Relaxed surfaces of RuSnSc2 (Fm-3m)

Miller indices refer to the conventional cell with roughly a = 6.7 Å. A slab's termination, or an adsorbate's site, needn't be the most stable one. Unless it was free, the lattice is the bulk crystal's, which may come from another functional.

A (110) slab (6 Ru, 12 Sc and 6 Sn atoms), relaxed in RPBE:
24
Lattice="8.3533 0 0 2.7844 7.8756 0 0 0 19.7228" pbc="T T F"
Sn 6.961 1.969 7.068
Sn 4.177 5.907 7.068
Sc 1.414 1 7.45
Sc 4.155 2.938 7.45
Sc 6.983 4.938 7.45
Sc 9.724 6.876 7.45
Ru 4.177 0 7.839
Ru 1.392 3.938 7.839
Ru 0 0 9.861
Sc 5.629 1.027 9.861
Sn 2.784 1.969 9.861
Sc 8.293 2.911 9.861
Ru 5.569 3.938 9.861
Sc 2.845 4.965 9.861
Sn 8.353 5.907 9.861
Sc 5.509 6.849 9.861
Ru 4.177 0 11.884
Ru 1.392 3.938 11.884
Sc 1.414 1 12.273
Sc 4.155 2.938 12.273
Sc 6.983 4.938 12.273
Sc 9.724 6.876 12.273
Sn 6.961 1.969 12.655
Sn 4.177 5.907 12.655

A (110) slab with N added as an adsorbate (1 N, 6 Ru, 12 Sc and 6 Sn atoms), relaxed in RPBE with the first 16 atoms held:
25
Lattice="2.7844 7.8756 0 -8.3533 0 0 0 0 19.7228" pbc="T T F"
Sn -1.392 1.969 5.818
Sn -4.177 5.907 5.818
Sc -6.939 1 6.2
Sc -4.199 2.938 6.2
Sc -1.37 4.938 6.2
Sc 1.37 6.876 6.2
Ru -4.177 0 6.589
Ru 1.392 3.938 6.589
Ru 0 0 8.611
Sc -2.724 1.027 8.611
Sn -5.569 1.969 8.611
Sc -0.06 2.911 8.611
Ru -2.784 3.938 8.611
Sc -5.509 4.965 8.611
Sn 0 5.907 8.611
Sc -2.845 6.849 8.611
Ru 1.233 4.163 10.653
Ru -1.256 7.682 10.697
Sc -1.279 4.835 11.041
Sc 1.437 6.756 11.041
Sc -7.043 1.193 11.208
Sc -4.346 3.1 11.208
Sn -1.708 1.781 11.343
Sn -3.894 6.142 11.343
N -6.218 2.886 11.822

A (110) slab (6 Ru, 12 Sc and 6 Sn atoms), relaxed in RPBE with the first 16 atoms held:
24
Lattice="2.7844 7.8756 0 -8.3533 0 0 0 0 19.7228" pbc="T T F"
Sn -1.392 1.969 5.818
Sn -4.177 5.907 5.818
Sc -6.939 1 6.2
Sc -4.199 2.938 6.2
Sc -1.37 4.938 6.2
Sc 1.37 6.876 6.2
Ru -4.177 0 6.589
Ru 1.392 3.938 6.589
Ru 0 0 8.611
Sc -2.724 1.027 8.611
Sn -5.569 1.969 8.611
Sc -0.06 2.911 8.611
Ru -2.784 3.938 8.611
Sc -5.509 4.965 8.611
Sn 0 5.907 8.611
Sc -2.845 6.849 8.611
Ru -6.905 3.858 10.566
Ru -1.156 7.541 10.698
Sc -7.216 1.191 10.995
Sc -4.286 3.262 10.995
Sc -1.254 4.74 11.039
Sc 1.518 6.7 11.039
Sn -1.838 1.682 11.518
Sn -3.758 6.231 11.518
